Relaxed structures from a DFT study of C on O's site next to La on Al's site in Al2O3 (R-3c)

They can include metastable forms, forms that only their symmetry keeps from distorting, and reference structures, such as a clean host or a free molecule. Many lattices were held, and may come from another functional. Learned potentials proposed many of the starting structures, and made any amorphous part.

A supercell with the defect (31 Al, 1 C, 1 La and 47 O atoms), relaxed in r2SCAN:
80
Lattice="4.7596 8.2438 0 9.5191 0 0 4.7596 -2.7479 -8.6642" pbc="T T T"
Al 9.545 0.004 -8.434
Al 14.261 0.004 -8.439
Al 11.895 4.148 -8.411
Al 16.649 4.151 -8.437
O 5.599 -1.397 -7.654
O 7.897 -0.018 -7.705
O 14.96 1.558 -7.722
O 10.475 -1.373 -7.6
O 12.632 -0.102 -7.583
O 10.24 1.491 -7.588
O 8.059 2.79 -7.614
O 12.785 2.758 -7.603
O 10.232 3.989 -7.603
O 15.001 4.018 -7.614
O 12.681 5.588 -7.624
O 17.384 5.613 -7.603
Al 7.128 1.425 -6.992
Al 9.495 5.455 -6.779
Al 14.298 5.5 -6.772
Al 11.874 1.37 -6.737
Al 11.916 -1.401 -6.254
Al 14.182 2.776 -6.328
Al 9.512 2.728 -6.231
La 7.055 -1.135 -5.681
O 4.055 -1.487 -5.416
O 9.185 -1.485 -5.389
O 11.251 0.102 -5.401
C 6.21 0.851 -5.428
O 8.708 1.356 -5.367
O 13.253 1.469 -5.406
O 6.237 2.569 -5.426
O 11.139 2.61 -5.395
O 8.684 4.159 -5.433
O 13.526 4.268 -5.437
O 10.779 5.188 -5.404
O 15.819 5.4 -5.442
Al 7.122 4.069 -4.557
Al 11.895 4.063 -4.563
Al 9.663 0.038 -4.54
Al 4.631 0.106 -4.544
Al 11.889 1.413 -4.082
Al 9.475 5.438 -4.098
Al 14.358 5.499 -4.098
Al 7.209 1.361 -3.896
O 8.095 -0.072 -3.269
O 12.624 5.43 -3.342
O 10.303 6.994 -3.346
O 3.306 0.036 -3.236
O 10.273 1.256 -3.211
O 7.87 2.872 -3.233
O 12.622 2.885 -3.237
O 5.692 4.116 -3.248
O 10.431 4.106 -3.203
O 7.866 5.381 -3.239
O 15.065 6.984 -3.2
O 5.488 1.312 -3.099
Al 9.53 2.745 -2.376
Al 4.744 2.784 -2.367
Al 11.905 6.847 -2.376
Al 7.175 6.878 -2.383
Al 9.562 -0.02 -1.893
Al 4.768 0.059 -1.897
Al 7.135 4.143 -1.912
Al 11.881 4.107 -1.924
O 1.678 -0.111 -1.061
O 6.425 -0.112 -1.091
O 4.023 1.515 -1.058
O 8.762 1.477 -1.129
O 10.969 2.74 -1.078
O 6.225 2.782 -1.058
O 8.772 4.006 -1.106
O 4.039 4.062 -1.131
O 6.428 5.62 -1.079
O 11.18 5.621 -1.121
O 8.63 6.876 -1.135
O 13.362 6.872 -1.088
Al 9.507 5.506 -0.299
Al 7.144 1.391 -0.235
Al 4.778 5.509 -0.245
Al 2.385 1.375 -0.149

A supercell with the defect (31 Al, 1 C, 1 La and 47 O atoms), relaxed in HSE06:
80
Lattice="4.7596 8.2438 0 9.5191 0 0 4.7596 -2.7479 -8.6642" pbc="T T T"
Al 9.547 0.002 -8.434
Al 14.257 0.002 -8.442
Al 11.893 4.149 -8.41
Al 16.648 4.152 -8.434
O 5.601 -1.392 -7.65
O 7.899 -0.026 -7.706
O 14.952 1.556 -7.729
O 10.475 -1.374 -7.599
O 12.63 -0.103 -7.586
O 10.238 1.49 -7.589
O 8.054 2.788 -7.611
O 12.781 2.758 -7.607
O 10.229 3.988 -7.603
O 14.998 4.017 -7.614
O 12.677 5.588 -7.623
O 17.386 5.613 -7.6
Al 7.12 1.417 -7.02
Al 9.498 5.456 -6.779
Al 14.294 5.501 -6.772
Al 11.87 1.368 -6.739
Al 11.918 -1.404 -6.251
Al 14.171 2.779 -6.333
Al 9.509 2.724 -6.224
La 7.05 -1.117 -5.682
O 4.06 -1.481 -5.418
O 9.176 -1.485 -5.386
O 11.255 0.099 -5.403
C 6.223 0.913 -5.42
O 8.724 1.351 -5.361
O 13.247 1.472 -5.412
O 6.211 2.551 -5.422
O 11.139 2.612 -5.396
O 8.683 4.159 -5.432
O 13.523 4.27 -5.439
O 10.781 5.2 -5.403
O 15.817 5.397 -5.441
Al 4.64 0.124 -4.551
Al 7.12 4.064 -4.559
Al 11.894 4.066 -4.566
Al 9.67 0.036 -4.542
Al 11.89 1.415 -4.083
Al 9.477 5.444 -4.1
Al 14.358 5.499 -4.098
Al 7.217 1.349 -3.869
O 10.312 7 -3.352
O 8.101 -0.081 -3.261
O 12.625 5.428 -3.34
O 3.312 0.038 -3.241
O 10.277 1.254 -3.208
O 7.869 2.87 -3.235
O 12.623 2.886 -3.239
O 5.694 4.116 -3.248
O 10.432 4.107 -3.205
O 7.869 5.381 -3.241
O 15.069 6.984 -3.201
O 5.489 1.313 -3.089
Al 9.533 2.746 -2.379
Al 4.744 2.785 -2.366
Al 11.906 6.842 -2.374
Al 7.179 6.879 -2.387
Al 9.565 -0.023 -1.891
Al 4.77 0.061 -1.896
Al 7.134 4.145 -1.911
Al 11.882 4.106 -1.926
O 1.68 -0.112 -1.062
O 6.426 -0.114 -1.089
O 4.023 1.514 -1.058
O 8.762 1.475 -1.13
O 10.969 2.741 -1.078
O 6.226 2.783 -1.057
O 8.771 4.004 -1.11
O 4.038 4.061 -1.129
O 6.428 5.621 -1.079
O 11.18 5.619 -1.12
O 8.632 6.876 -1.139
O 13.363 6.87 -1.085
Al 9.505 5.505 -0.305
Al 2.386 1.372 -0.151
Al 7.144 1.39 -0.234
Al 4.779 5.508 -0.244

A supercell with the defect (31 Al, 1 C, 1 La and 47 O atoms), relaxed in PBEsol:
80
Lattice="4.7596 8.2438 0 9.5191 0 0 4.7596 -2.7479 -8.6642" pbc="T T T"
Al 9.547 0.001 -8.432
Al 14.262 0.006 -8.432
Al 11.895 4.15 -8.409
Al 16.648 4.152 -8.435
O 7.901 -0.032 -7.697
O 14.962 1.562 -7.72
O 5.605 -1.392 -7.645
O 10.476 -1.375 -7.601
O 12.631 -0.103 -7.581
O 10.237 1.492 -7.588
O 8.062 2.794 -7.612
O 12.783 2.755 -7.608
O 10.231 3.989 -7.604
O 14.998 4.017 -7.615
O 12.673 5.592 -7.616
O 17.385 5.615 -7.603
Al 7.139 1.419 -6.998
Al 9.498 5.459 -6.78
Al 14.291 5.501 -6.774
Al 11.871 1.369 -6.739
Al 11.914 -1.404 -6.251
Al 14.179 2.774 -6.332
Al 9.512 2.733 -6.231
La 7.048 -1.121 -5.675
O 4.058 -1.487 -5.416
O 9.177 -1.484 -5.398
O 11.251 0.1 -5.401
C 6.209 0.883 -5.428
O 8.699 1.357 -5.372
O 13.25 1.471 -5.407
O 6.227 2.552 -5.419
O 11.137 2.609 -5.395
O 8.685 4.165 -5.434
O 13.528 4.268 -5.437
O 10.786 5.194 -5.412
O 15.814 5.394 -5.445
Al 4.638 0.109 -4.551
Al 7.121 4.064 -4.557
Al 11.898 4.065 -4.567
Al 9.658 0.038 -4.545
Al 11.888 1.412 -4.08
Al 9.477 5.441 -4.099
Al 14.356 5.497 -4.099
Al 7.212 1.354 -3.885
O 8.102 -0.081 -3.272
O 12.624 5.427 -3.342
O 10.304 6.998 -3.35
O 3.307 0.036 -3.236
O 10.27 1.255 -3.21
O 7.872 2.874 -3.233
O 12.622 2.884 -3.236
O 5.693 4.114 -3.247
O 10.434 4.109 -3.206
O 7.865 5.379 -3.24
O 15.063 6.984 -3.204
O 5.49 1.309 -3.099
Al 9.533 2.746 -2.377
Al 4.744 2.782 -2.368
Al 11.905 6.844 -2.38
Al 7.174 6.878 -2.387
Al 9.563 -0.021 -1.891
Al 4.768 0.057 -1.897
Al 7.135 4.144 -1.909
Al 11.883 4.107 -1.922
O 1.68 -0.11 -1.062
O 6.428 -0.114 -1.094
O 4.022 1.514 -1.058
O 8.764 1.476 -1.13
O 10.97 2.74 -1.074
O 6.225 2.782 -1.058
O 8.774 4.003 -1.105
O 4.039 4.059 -1.127
O 6.428 5.622 -1.08
O 11.18 5.621 -1.119
O 8.628 6.877 -1.135
O 13.361 6.87 -1.089
Al 9.506 5.507 -0.303
Al 7.145 1.39 -0.237
Al 4.779 5.509 -0.248
Al 2.386 1.373 -0.146

A supercell with the defect (31 Al, 1 C, 1 La and 47 O atoms), relaxed in RPBE:
80
Lattice="4.7596 8.2438 0 9.5191 0 0 4.7596 -2.7479 -8.6642" pbc="T T T"
Al 9.546 0.001 -8.431
Al 14.264 0.006 -8.431
Al 11.896 4.15 -8.409
Al 16.648 4.151 -8.436
O 7.901 -0.026 -7.693
O 14.966 1.558 -7.717
O 5.601 -1.393 -7.645
O 10.473 -1.375 -7.603
O 12.634 -0.1 -7.581
O 10.24 1.488 -7.587
O 8.059 2.795 -7.611
O 12.781 2.755 -7.606
O 10.234 3.992 -7.605
O 15.001 4.02 -7.615
O 12.674 5.589 -7.615
O 17.387 5.612 -7.604
Al 7.142 1.423 -6.982
Al 9.497 5.458 -6.782
Al 14.293 5.5 -6.775
Al 11.873 1.369 -6.739
Al 11.914 -1.403 -6.252
Al 14.185 2.772 -6.33
Al 9.513 2.734 -6.233
La 7.047 -1.127 -5.672
O 4.056 -1.484 -5.416
O 9.177 -1.481 -5.401
O 11.25 0.098 -5.401
C 6.201 0.857 -5.43
O 8.694 1.357 -5.378
O 13.256 1.47 -5.406
O 6.238 2.569 -5.421
O 11.136 2.61 -5.395
O 8.684 4.162 -5.434
O 13.528 4.264 -5.437
O 10.79 5.188 -5.414
O 15.818 5.398 -5.444
Al 7.122 4.068 -4.557
Al 11.901 4.062 -4.565
Al 9.656 0.041 -4.546
Al 4.634 0.104 -4.548
Al 11.888 1.411 -4.079
Al 9.478 5.439 -4.099
Al 14.356 5.498 -4.099
Al 7.206 1.359 -3.896
O 8.095 -0.076 -3.274
O 12.626 5.43 -3.342
O 10.302 6.992 -3.346
O 3.302 0.035 -3.235
O 10.271 1.259 -3.212
O 7.874 2.87 -3.235
O 12.624 2.88 -3.235
O 5.689 4.115 -3.247
O 10.43 4.108 -3.205
O 7.867 5.384 -3.241
O 15.064 6.981 -3.204
O 5.489 1.312 -3.102
Al 9.531 2.745 -2.377
Al 4.744 2.782 -2.367
Al 11.905 6.846 -2.379
Al 7.173 6.878 -2.386
Al 9.563 -0.02 -1.892
Al 4.768 0.057 -1.896
Al 7.135 4.143 -1.91
Al 11.882 4.107 -1.92
O 1.678 -0.106 -1.062
O 6.425 -0.11 -1.094
O 4.02 1.511 -1.057
O 8.762 1.473 -1.13
O 10.974 2.738 -1.074
O 6.229 2.782 -1.058
O 8.772 4.007 -1.104
O 4.037 4.063 -1.128
O 6.426 5.618 -1.08
O 11.178 5.618 -1.12
O 8.632 6.876 -1.134
O 13.364 6.87 -1.091
Al 9.507 5.506 -0.301
Al 7.145 1.391 -0.238
Al 4.779 5.509 -0.248
Al 2.385 1.374 -0.144
